Relaxed surfaces of CsN9Zr5Y3 (P3m1)

Miller indices refer to the conventional cell with roughly a = 3.3 Å, c = 26.1 Å. A slab's termination, or an adsorbate's site, needn't be the most stable one. Unless it was free, the lattice is the bulk crystal's, which may come from another functional.

A (0001) slab (2 Cs, 18 N, 6 Y and 10 Zr atoms), relaxed in r2SCAN+rVV10 with the first 26 atoms held:
36
Lattice="3.3247 0 0 0 5.7586 0 0 0 42.4867" pbc="T T F"
N 0 0 13.061
N 1.662 2.879 13.061
Zr 0 1.92 14.372
Zr 1.662 4.799 14.372
N 1.662 0.96 15.604
N 0 3.839 15.604
Y 0 0 17.086
Y 1.662 2.879 17.086
N 0 1.92 18.566
N 1.662 4.799 18.566
Zr 1.662 0.96 19.824
Zr 0 3.839 19.824
N 0 0 21.088
N 1.662 2.879 21.088
Y 0 1.92 22.566
Y 1.662 4.799 22.566
N 1.662 0.96 24.033
N 0 3.839 24.033
Zr 0 0 25.295
Zr 1.662 2.879 25.295
N 0 1.92 26.575
N 1.662 4.799 26.575
Y 1.662 0.96 28.055
Y 0 3.839 28.055
N 0 0 29.459
N 1.662 2.879 29.459
Cs 0 0.102 8.346
N 0 1.898 10.707
N 1.662 4.825 10.654
Zr 0 3.83 11.54
Zr 1.662 0.975 11.629
Zr 0 1.906 30.876
Zr 1.662 4.812 30.957
N 1.662 0.984 31.805
N 0 3.814 31.854
Cs 1.662 2.782 34.112

A (01-13) slab (4 Cs, 36 N, 12 Y and 20 Zr atoms), relaxed in r2SCAN+rVV10 with the first 34 atoms held:
72
Lattice="3.3247 0 0 -1.6624 27.4987 0 0 0 29.9683" pbc="T T F"
N 1.662 22.915 12.504
Zr 0 7.084 12.687
Y 1.662 15.767 12.847
Zr 0 24.576 12.965
N 1.662 8.555 13.211
N 0 17.462 13.297
N 1.662 25.781 13.578
Cs 1.662 0.913 13.718
Y 0 10.263 13.657
Zr 1.662 18.961 13.812
N 0 3.566 13.851
N 1.662 11.97 14.103
N 0 20.478 14.321
Zr 1.662 4.769 14.464
Zr 0 13.465 14.62
Y 1.662 22.184 14.767
N 0 6.442 14.922
N 1.662 14.967 15.134
N 0 23.819 15.238
Zr 1.662 7.988 15.421
Y 0 16.671 15.581
Zr 1.662 25.48 15.699
N 0 9.459 15.945
N 1.662 18.366 16.031
N 0 26.685 16.311
Y 1.662 11.168 16.391
Cs 0 1.817 16.452
Zr 0 19.866 16.546
N 1.662 4.47 16.585
N 0 12.874 16.837
N 1.662 21.383 17.055
Zr 0 5.673 17.198
Zr 1.662 14.369 17.353
Y 0 23.089 17.501
Y 0 8.642 8.24
N 0 2.111 8.43
N 1.662 10.22 8.735
Zr 1.662 3.089 8.976
Zr 0 11.687 9.354
N 0 4.831 9.665
N 1.662 13.209 9.675
Cs 1.662 27.457 10.036
Zr 1.662 6.148 10.058
Y 0 14.872 10.118
N 0 7.735 10.472
N 1.662 16.606 10.618
Y 1.662 9.356 10.977
N 1.662 2.64 11.096
Zr 0 18.032 11.234
N 0 11.1 11.368
N 1.662 19.546 11.594
Zr 0 3.783 11.72
Zr 1.662 12.615 11.944
Y 0 21.268 12.045
N 1.662 5.574 12.198
N 0 14.117 12.347
N 1.662 7.209 17.513
N 0 15.817 17.858
N 1.662 24.658 17.977
Zr 0 8.903 18.072
Y 1.662 17.58 18.288
N 1.662 10.015 18.381
Zr 0 26.385 18.486
N 0 19.237 18.755
N 0 0.062 19.073
Zr 1.662 20.768 19.114
N 0 22.139 19.671
Cs 1.662 2.73 20.14
Y 1.662 23.946 20.242
N 0 25.403 20.584
Zr 1.662 27.13 21.182
N 1.662 0.633 21.739

A (01-12) slab (4 Cs, 36 N, 12 Y and 20 Zr atoms), relaxed in r2SCAN+rVV10 with the first 32 atoms held:
72
Lattice="3.3247 0 0 0 26.7343 0 0 0 29.6261" pbc="T T F"
N 0 6.006 12.36
Zr 1.662 18.573 12.537
Zr 0 13.023 12.778
Zr 1.662 7.493 13.015
N 1.662 25.381 13.001
N 0 20.03 13.198
Cs 0 1.249 13.41
N 1.662 14.465 13.443
N 0 8.903 13.687
N 1.662 3.874 13.813
Y 1.662 21.682 13.817
Y 0 16.114 14.062
Y 1.662 10.557 14.305
Zr 0 5.008 14.546
N 0 23.26 14.452
N 1.662 17.754 14.683
N 0 12.209 14.924
Zr 1.662 24.865 15.08
N 1.662 6.626 15.172
Zr 0 19.193 15.349
Zr 1.662 13.643 15.59
Zr 0 8.113 15.827
N 0 26.001 15.813
N 1.662 20.65 16.01
Cs 1.662 1.869 16.221
N 0 15.085 16.255
N 1.662 9.523 16.499
N 0 4.494 16.625
Y 0 22.302 16.629
Y 1.662 16.734 16.874
Y 0 11.177 17.117
N 1.662 23.88 17.263
N 1.662 2.86 8.334
Y 1.662 9.398 8.732
Zr 0 3.807 8.941
N 1.662 16.846 9.331
N 0 10.912 9.375
Cs 1.662 0.622 9.802
N 1.662 5.495 9.774
Zr 0 17.928 9.811
Zr 1.662 12.311 10.127
Zr 0 6.764 10.301
N 1.662 19.523 10.521
N 0 13.74 10.644
N 1.662 8.315 10.858
N 0 3.182 11.005
Y 1.662 15.415 11.044
Y 0 21.067 11.028
Y 0 9.874 11.539
Zr 1.662 4.279 11.73
N 1.662 22.688 11.697
N 0 17.143 11.837
N 1.662 11.564 12.093
Zr 0 24.116 12.477
Zr 1.662 5.741 17.135
N 0 18.326 17.562
N 1.662 12.887 17.667
N 0 7.147 17.824
Zr 0 25.52 17.932
Zr 1.662 19.879 18.129
Zr 0 14.273 18.227
Zr 1.662 8.762 18.549
N 1.662 26.654 18.622
N 0 21.204 18.694
N 0 9.846 18.976
N 1.662 15.681 19.001
Y 1.662 22.954 19.459
Y 0 17.2 19.657
Cs 0 2.472 19.86
N 0 24.366 19.934
Zr 1.662 26.047 20.681
N 0 0.276 21.301

A (01-13) slab (4 Cs, 36 N, 12 Y and 20 Zr atoms), relaxed in r2SCAN+rVV10 with the first 33 atoms held:
72
Lattice="3.3247 0 0 -1.6624 27.4987 0 0 0 29.7741" pbc="T T F"
Zr 1.662 7.988 12.493
Y 0 16.671 12.653
Zr 1.662 25.48 12.771
N 0 9.459 13.017
N 1.662 18.366 13.103
N 0 26.685 13.383
Cs 0 1.817 13.524
Y 1.662 11.168 13.463
Zr 0 19.866 13.618
N 1.662 4.47 13.657
N 0 12.874 13.909
N 1.662 21.383 14.127
Zr 0 5.673 14.27
Zr 1.662 14.369 14.425
Y 0 23.089 14.573
N 1.662 7.346 14.727
N 0 15.872 14.939
N 1.662 24.723 15.043
Zr 0 8.892 15.227
Y 1.662 17.576 15.386
Zr 0 26.385 15.505
N 1.662 10.364 15.751
N 0 19.271 15.837
N 0 0.091 16.117
Y 0 12.072 16.196
Cs 1.662 2.722 16.257
N 0 5.374 16.391
Zr 1.662 20.77 16.351
N 1.662 13.779 16.643
N 0 22.287 16.86
Zr 1.662 6.578 17.004
Zr 0 15.274 17.159
Y 1.662 23.993 17.307
N 1.662 3 8.231
Zr 0 3.977 8.789
Zr 1.662 12.758 9.185
N 1.662 5.721 9.456
N 0 14.15 9.482
Cs 1.662 0.854 9.84
Zr 0 7.023 9.963
Y 1.662 15.853 9.962
N 1.662 8.541 10.365
N 0 17.554 10.424
Y 0 10.206 10.66
N 0 3.508 10.899
Zr 1.662 18.958 11.035
N 1.662 11.99 11.141
N 0 20.487 11.406
Zr 1.662 4.655 11.529
Zr 0 13.517 11.741
Y 1.662 22.181 11.856
N 0 6.42 11.98
N 1.662 15.032 12.202
N 0 23.881 12.311
N 0 8.21 17.424
N 1.662 16.877 17.536
Zr 1.662 9.774 17.819
N 0 25.562 17.786
Y 0 18.446 18.117
N 0 11.117 18.344
Zr 1.662 27.291 18.29
N 1.662 20.156 18.544
N 1.662 0.968 18.878
Zr 0 21.677 18.92
Y 1.662 13.051 18.977
N 0 14.396 18.998
N 1.662 23.042 19.478
Cs 0 3.631 19.926
Y 0 24.855 20.048
N 1.662 26.31 20.392
Zr 1.662 0.54 20.987
N 0 1.543 21.541

A (01-11) slab (4 Cs, 36 N, 12 Y and 20 Zr atoms), relaxed in r2SCAN+rVV10 with the first 29 atoms held:
72
Lattice="3.3247 0 0 -1.6624 26.265 0 0 0 29.3853" pbc="T T F"
N 0 24.361 12.546
Y 1.662 15.034 12.609
N 0 5.482 12.697
N 1.662 11.059 13.048
Y 0 20.596 12.962
Cs 0 0.64 13.231
N 0 16.598 13.403
Zr 1.662 6.89 13.508
N 1.662 22.097 13.762
N 1.662 3.207 13.914
Zr 0 12.414 13.864
Zr 1.662 17.958 14.218
N 0 8.22 14.327
Zr 0 23.626 14.559
N 1.662 13.776 14.679
Zr 0 4.256 14.764
N 0 19.336 15.032
Y 1.662 9.798 15.118
N 1.662 24.677 15.408
Y 0 15.35 15.471
N 1.662 5.797 15.559
Y 1.662 20.912 15.824
N 0 11.375 15.91
Cs 1.662 0.956 16.093
N 1.662 16.914 16.265
Zr 0 7.206 16.37
N 0 22.413 16.624
Zr 1.662 12.73 16.726
N 0 3.523 16.776
N 1.662 2.804 8.354
Zr 0 3.679 9.06
Cs 1.662 0.416 9.55
Y 1.662 9.281 9.469
N 1.662 5.265 10.074
Y 1.662 20.416 10.13
N 0 10.725 10.278
Zr 0 6.473 10.738
N 1.662 16.474 10.891
N 0 21.808 10.935
N 0 2.831 11.042
Zr 1.662 12.049 11.178
Zr 0 17.554 11.323
N 1.662 7.954 11.455
Zr 1.662 3.84 11.883
N 0 13.357 11.891
Zr 1.662 23.192 11.916
N 1.662 19.155 12.19
Y 0 9.431 12.298
Zr 0 18.29 17.126
N 1.662 8.534 17.223
Zr 1.662 4.696 17.414
N 0 14.097 17.547
Zr 1.662 24.011 17.484
N 1.662 19.581 17.85
Y 0 10.151 18.194
N 0 25.121 18.232
N 0 6.027 18.25
Y 1.662 15.714 18.312
N 1.662 11.773 18.762
Y 0 21.367 18.881
N 0 17.111 19.09
Zr 1.662 7.519 19.154
N 1.662 22.814 19.331
Zr 0 13.135 19.434
Cs 0 1.328 19.741
N 0 8.541 19.746
Zr 1.662 18.708 19.969
Zr 0 24.37 20.238
N 1.662 14.44 20.335
N 0 19.742 20.45
N 1.662 25.291 20.936
Y 0 15.872 21.141
